Relaxed surfaces of Sc5Co4Li2Na (P4/mmm)

Miller indices refer to the conventional cell with roughly a = 3.2 Å, c = 22.2 Å. A slab's termination, or an adsorbate's site, needn't be the most stable one. Unless it was free, the lattice is the bulk crystal's, which may come from another functional.

A (001) slab (8 Co, 4 Li, 2 Na and 10 Sc atoms, net moment 2.7 μB), relaxed in r2SCAN:
24
Lattice="4.459 0 0 0 4.459 0 0 0 37.6648" pbc="T T F"
Na 0 0 7.506
Li 2.229 0 10.089
Li 0 2.229 10.089
Sc 0 0 12.613
Sc 2.229 2.229 12.634
Co 2.229 0 14.067
Co 0 2.229 14.067
Sc 0 0 15.709
Sc 2.229 2.229 15.718
Co 2.229 0 17.257
Co 0 2.229 17.257
Sc 0 0 18.829
Sc 2.229 2.229 18.836
Co 2.229 0 20.408
Co 0 2.229 20.408
Sc 0 0 21.947
Sc 2.229 2.229 21.955
Co 2.229 0 23.598
Co 0 2.229 23.598
Sc 0 0 25.031
Sc 2.229 2.229 25.052
Li 2.229 0 27.575
Li 0 2.229 27.575
Na 2.229 2.229 30.159

A (110) slab (20 Co, 10 Li, 5 Na and 25 Sc atoms, net moment 8.9 μB), relaxed in r2SCAN:
60
Lattice="4.459 0 0 0 22.7648 0 0 0 23.818" pbc="T T F"
Na 2.229 11.382 6.619
Li 0 8.644 7.401
Li 0 14.121 7.401
Sc 2.229 0 7.503
Sc 2.229 3.147 7.499
Sc 2.229 6.212 7.456
Sc 2.229 16.553 7.456
Sc 2.229 19.618 7.499
Co 0 1.552 7.607
Co 0 4.757 7.649
Co 0 18.007 7.649
Co 0 21.213 7.607
Na 0 11.382 9.326
Li 2.229 8.745 9.551
Li 2.229 14.02 9.551
Sc 0 0 9.715
Co 2.229 1.585 9.673
Sc 0 3.15 9.715
Co 2.229 4.799 9.662
Sc 0 6.27 9.694
Sc 0 16.495 9.694
Co 2.229 17.966 9.662
Sc 0 19.614 9.715
Co 2.229 21.18 9.673
Sc 2.229 0 11.909
Co 0 1.587 11.909
Sc 2.229 3.145 11.909
Co 0 4.808 11.909
Sc 2.229 6.249 11.909
Li 0 8.8 11.909
Na 2.229 11.382 11.909
Li 0 13.965 11.909
Sc 2.229 16.515 11.909
Co 0 17.957 11.909
Sc 2.229 19.62 11.909
Co 0 21.178 11.909
Sc 0 0 14.103
Co 2.229 1.585 14.145
Sc 0 3.15 14.103
Sc 0 6.27 14.124
Sc 0 16.495 14.124
Sc 0 19.614 14.103
Co 2.229 21.18 14.145
Co 2.229 4.799 14.156
Co 2.229 17.966 14.156
Li 2.229 8.745 14.267
Li 2.229 14.02 14.267
Na 0 11.382 14.492
Co 0 1.552 16.211
Co 0 4.757 16.169
Co 0 18.007 16.169
Co 0 21.213 16.211
Sc 2.229 0 16.315
Sc 2.229 3.147 16.319
Sc 2.229 19.618 16.319
Sc 2.229 6.212 16.362
Li 0 8.644 16.417
Li 0 14.121 16.417
Sc 2.229 16.553 16.362
Na 2.229 11.382 17.199

A (102) slab (16 Co, 8 Li, 4 Na and 20 Sc atoms, net moment 7.7 μB), relaxed in r2SCAN with the first 18 atoms held:
48
Lattice="3.153 0 0 0 23.6221 0 0 0 26.7717" pbc="T T F"
Li 1.576 12.279 11.339
Sc 0 18.089 11.313
Co 1.576 2.492 11.9
Na 0 9.286 12.146
Sc 0 21.097 12.146
Co 1.576 16.08 12.392
Sc 0 0.483 12.979
Li 1.576 6.293 12.953
Co 1.576 19.157 13.245
Sc 0 14.272 13.527
Sc 0 3.459 13.804
Co 1.576 22.195 14.086
Li 1.576 11.437 14.378
Sc 0 17.248 14.352
Co 1.576 1.65 14.938
Na 0 8.444 15.185
Sc 0 20.255 15.185
Co 1.576 15.239 15.431
Sc 0 2.396 7.221
Sc 0 15.832 7.6
Li 1.576 5.494 8.036
Co 1.576 0.525 8.113
Li 1.576 12.973 8.439
Sc 0 18.884 8.351
Na 0 9.379 8.784
Co 1.576 3.228 9.034
Sc 0 22.027 9.113
Co 1.576 16.961 9.289
Sc 0 1.334 10.05
Co 1.576 20.021 10.101
Sc 0 15.111 10.498
Sc 0 4.347 10.683
Co 1.576 22.976 11.023
Li 1.576 5.396 15.902
Sc 0 23.249 15.948
Co 1.576 18.399 16.31
Sc 0 13.469 16.659
Sc 0 2.55 16.925
Co 1.576 21.353 17.211
Sc 0 16.464 17.272
Li 1.576 10.668 17.425
Co 1.576 0.683 17.793
Sc 0 19.398 18.224
Co 1.576 14.763 18.444
Na 0 5.394 18.883
Sc 0 22.645 18.922
Co 1.576 17.113 19.233
Li 1.576 2.056 19.771

A (001) slab (4 Co, 2 Li, 1 Na and 5 Sc atoms, net moment 1.1 μB), relaxed in r2SCAN with the first 7 atoms held:
12
Lattice="3.153 0 0 0 3.153 0 0 0 34.9958" pbc="T T F"
Sc 0 0 13.042
Co 1.576 1.576 14.587
Sc 0 0 16.163
Co 1.576 1.576 17.74
Sc 0 0 19.284
Co 1.576 1.576 20.932
Sc 0 0 22.372
Li 1.576 1.576 7.497
Sc 0 0 9.951
Co 1.576 1.576 11.4
Li 1.576 1.576 24.881
Na 0 0 27.462

A (111) slab (20 Co, 10 Li, 5 Na and 25 Sc atoms, net moment 8.4 μB), relaxed in r2SCAN with the first 22 atoms held:
60
Lattice="4.459 0 0 2.2295 22.8738 0 0 0 25.7342" pbc="T T F"
Co 2.229 1.134 10.932
Sc 4.459 2.671 11.083
Co 2.229 4.312 11.243
Sc 4.459 5.745 11.384
Li 2.229 8.237 11.628
Na 4.459 10.894 11.888
Li 2.229 13.55 12.148
Sc 4.459 16.042 12.392
Co 2.229 17.476 12.532
Sc 4.459 19.116 12.693
Co 2.229 20.653 12.844
Sc 4.459 22.222 12.997
Co 4.459 0.917 13.151
Sc 2.229 2.454 13.301
Co 4.459 4.094 13.462
Sc 2.229 5.528 13.602
Li 4.459 8.02 13.846
Na 2.229 10.676 14.107
Li 4.459 13.333 14.367
Sc 2.229 15.825 14.611
Co 4.459 17.258 14.751
Sc 2.229 18.898 14.912
Na 4.459 11.978 6.584
Li 2.229 14.125 7.78
Sc 4.459 16.465 7.975
Co 2.229 17.905 8.293
Sc 4.459 19.52 8.29
Co 2.229 21.103 8.552
Sc 4.459 22.648 8.604
Co 4.459 1.298 8.842
Sc 2.229 2.902 8.895
Co 4.459 4.482 9.196
Sc 2.229 5.96 9.179
Na 2.229 11.047 9.233
Li 4.459 8.406 9.429
Li 4.459 13.727 9.824
Sc 2.229 16.231 10.2
Co 4.459 17.698 10.298
Sc 2.229 19.318 10.502
Co 4.459 20.87 10.612
Sc 2.229 22.433 10.808
Co 4.459 20.433 15.082
Sc 2.229 22.008 15.189
Co 2.229 0.695 15.383
Sc 4.459 2.251 15.49
Co 2.229 3.875 15.702
Sc 4.459 5.345 15.81
Li 2.229 7.809 16.104
Li 2.229 13.193 16.482
Sc 4.459 15.605 16.815
Co 2.229 17.084 16.798
Na 4.459 10.559 16.863
Sc 4.459 18.66 17.103
Co 2.229 20.264 17.155
Co 4.459 0.461 17.443
Sc 4.459 21.786 17.398
Sc 2.229 2.026 17.699
Co 4.459 3.642 17.705
Sc 2.229 5.057 18.026
Li 4.459 7.44 18.261

A (113) slab (20 Co, 10 Li, 5 Na and 25 Sc atoms, net moment 8.7 μB), relaxed in r2SCAN with the first 29 atoms held:
60
Lattice="4.459 0 0 2.2295 23.7271 0 0 0 28.3688" pbc="T T F"
Sc 4.459 3.443 11.657
Li 4.459 11.596 11.728
Sc 4.459 20.585 12.045
Li 2.229 5.846 12.362
Sc 2.229 13.999 12.434
Co 2.229 22.097 12.49
Co 4.459 15.381 12.84
Sc 4.459 23.579 12.925
Na 4.459 8.407 13.115
Sc 2.229 16.962 13.305
Co 4.459 1.433 13.39
Co 4.459 18.444 13.74
Sc 2.229 2.815 13.796
Li 2.229 10.968 13.867
Sc 2.229 19.956 14.184
Li 4.459 5.218 14.502
Sc 4.459 13.37 14.573
Co 4.459 21.469 14.629
Co 2.229 14.752 14.979
Sc 2.229 22.951 15.064
Na 2.229 7.778 15.254
Sc 4.459 16.333 15.444
Co 2.229 0.805 15.529
Sc 4.459 2.186 15.935
Co 2.229 17.815 15.879
Li 4.459 10.339 16.006
Sc 4.459 19.328 16.323
Li 2.229 4.589 16.641
Sc 2.229 12.742 16.712
Li 4.459 12.727 7.685
Sc 2.229 15.247 8.173
Co 4.459 16.615 8.754
Sc 2.229 18.19 9.056
Co 4.459 19.686 9.596
Li 2.229 12.352 9.693
Sc 2.229 21.207 9.929
Sc 4.459 14.598 10.307
Na 2.229 9.13 10.417
Co 4.459 22.665 10.458
Co 2.229 16.005 10.674
Sc 4.459 0.491 10.82
Sc 4.459 17.571 11.19
Co 2.229 1.987 11.408
Co 2.229 19.079 11.579
Co 2.229 20.825 16.782
Co 4.459 14.197 16.96
Sc 4.459 22.333 17.175
Sc 2.229 15.689 17.546
Co 4.459 0.16 17.687
Na 4.459 7.129 17.702
Co 4.459 17.242 17.909
Sc 2.229 1.579 18.075
Sc 2.229 18.691 18.436
Co 4.459 20.209 18.774
Li 4.459 3.898 18.88
Sc 2.229 21.688 19.301
Co 4.459 23.278 19.617
Sc 4.459 0.85 20.202
Na 2.229 6.123 20.233
Li 2.229 3.008 20.975

A (112) slab (20 Co, 10 Li, 5 Na and 25 Sc atoms, net moment 8.3 μB), relaxed in r2SCAN with the first 26 atoms held:
60
Lattice="4.459 0 0 0 23.1974 0 0 0 27.0014" pbc="T T F"
Na 2.229 9.885 11.313
Sc 0 21.483 11.313
Co 2.229 23.03 11.616
Li 0 12.504 11.826
Sc 0 1.348 11.913
Co 2.229 2.966 12.229
Sc 2.229 14.961 12.307
Sc 0 4.379 12.506
Co 0 16.375 12.584
Sc 2.229 17.992 12.901
Li 2.229 6.837 12.988
Co 0 19.508 13.198
Na 0 9.456 13.501
Sc 2.229 21.055 13.501
Co 0 22.602 13.804
Li 2.229 12.075 14.014
Sc 2.229 0.92 14.101
Co 0 2.537 14.417
Sc 0 14.533 14.495
Sc 2.229 3.95 14.694
Co 2.229 15.946 14.772
Sc 0 17.563 15.089
Li 0 6.408 15.176
Co 2.229 19.079 15.386
Na 2.229 9.027 15.689
Sc 0 20.626 15.689
Li 0 13.5 7.492
Sc 2.229 15.852 7.948
Co 0 17.227 8.405
Na 0 10.31 8.642
Sc 2.229 18.837 8.562
Co 0 20.37 8.955
Sc 2.229 21.916 9.151
Co 0 0.214 9.541
Li 2.229 12.924 9.603
Sc 2.229 1.798 9.76
Sc 0 15.352 10.13
Co 0 3.338 10.207
Sc 2.229 4.817 10.334
Co 2.229 16.807 10.375
Sc 0 18.405 10.74
Li 0 7.246 10.817
Co 2.229 19.946 10.992
Co 2.229 22.163 16.01
Li 0 11.666 16.185
Sc 0 0.507 16.261
Co 2.229 2.104 16.627
Sc 2.229 14.095 16.668
Co 0 15.573 16.794
Sc 0 3.56 16.872
Sc 2.229 17.114 17.241
Li 2.229 5.988 17.399
Co 0 18.698 17.46
Sc 2.229 20.193 17.851
Co 0 21.74 18.046
Sc 2.229 0.075 18.439
Na 0 8.602 18.359
Co 0 1.685 18.597
Sc 2.229 3.06 19.053
Li 0 5.412 19.509

A (113) slab (20 Co, 10 Li, 5 Na and 25 Sc atoms, net moment 8.6 μB), relaxed in r2SCAN with the first 27 atoms held:
60
Lattice="4.459 0 0 2.2295 23.7271 0 0 0 27.6628" pbc="T T F"
Li 4.459 6.475 11.657
Sc 4.459 14.627 11.728
Co 4.459 22.726 11.784
Co 2.229 16.009 12.134
Sc 4.459 0.48 12.219
Na 2.229 9.035 12.409
Sc 4.459 17.59 12.599
Co 2.229 2.062 12.684
Co 2.229 19.072 13.034
Sc 4.459 3.443 13.09
Li 4.459 11.596 13.161
Sc 4.459 20.585 13.478
Li 2.229 5.846 13.796
Sc 2.229 13.999 13.867
Co 2.229 22.097 13.923
Co 4.459 15.381 14.273
Sc 4.459 23.579 14.358
Na 4.459 8.407 14.548
Sc 2.229 16.962 14.738
Co 4.459 1.433 14.823
Sc 2.229 2.815 15.229
Co 4.459 18.444 15.173
Li 2.229 10.968 15.3
Sc 2.229 19.956 15.618
Li 4.459 5.218 15.935
Sc 4.459 13.37 16.006
Co 4.459 21.469 16.062
Sc 4.459 15.93 7.465
Co 2.229 17.259 8.069
Sc 4.459 18.835 8.351
Li 4.459 12.944 8.867
Co 2.229 20.338 8.904
Sc 4.459 21.838 9.246
Sc 2.229 15.242 9.605
Na 4.459 9.666 9.781
Co 2.229 23.279 9.76
Co 4.459 16.648 9.967
Sc 2.229 1.124 10.119
Sc 2.229 18.207 10.489
Co 4.459 2.619 10.706
Co 4.459 19.71 10.885
Sc 2.229 4.079 10.964
Li 2.229 12.163 11.039
Sc 2.229 21.205 11.37
Co 2.229 14.837 16.257
Sc 2.229 22.968 16.468
Sc 4.459 16.327 16.845
Na 2.229 7.635 16.936
Co 2.229 0.795 16.982
Co 2.229 17.877 17.203
Sc 4.459 2.215 17.371
Li 4.459 10.168 17.484
Sc 4.459 19.33 17.726
Co 2.229 20.844 18.066
Li 2.229 4.522 18.187
Sc 4.459 22.327 18.592
Co 4.459 0.183 18.909
Sc 2.229 1.494 19.499
Na 4.459 6.944 19.514
Li 4.459 3.717 20.24
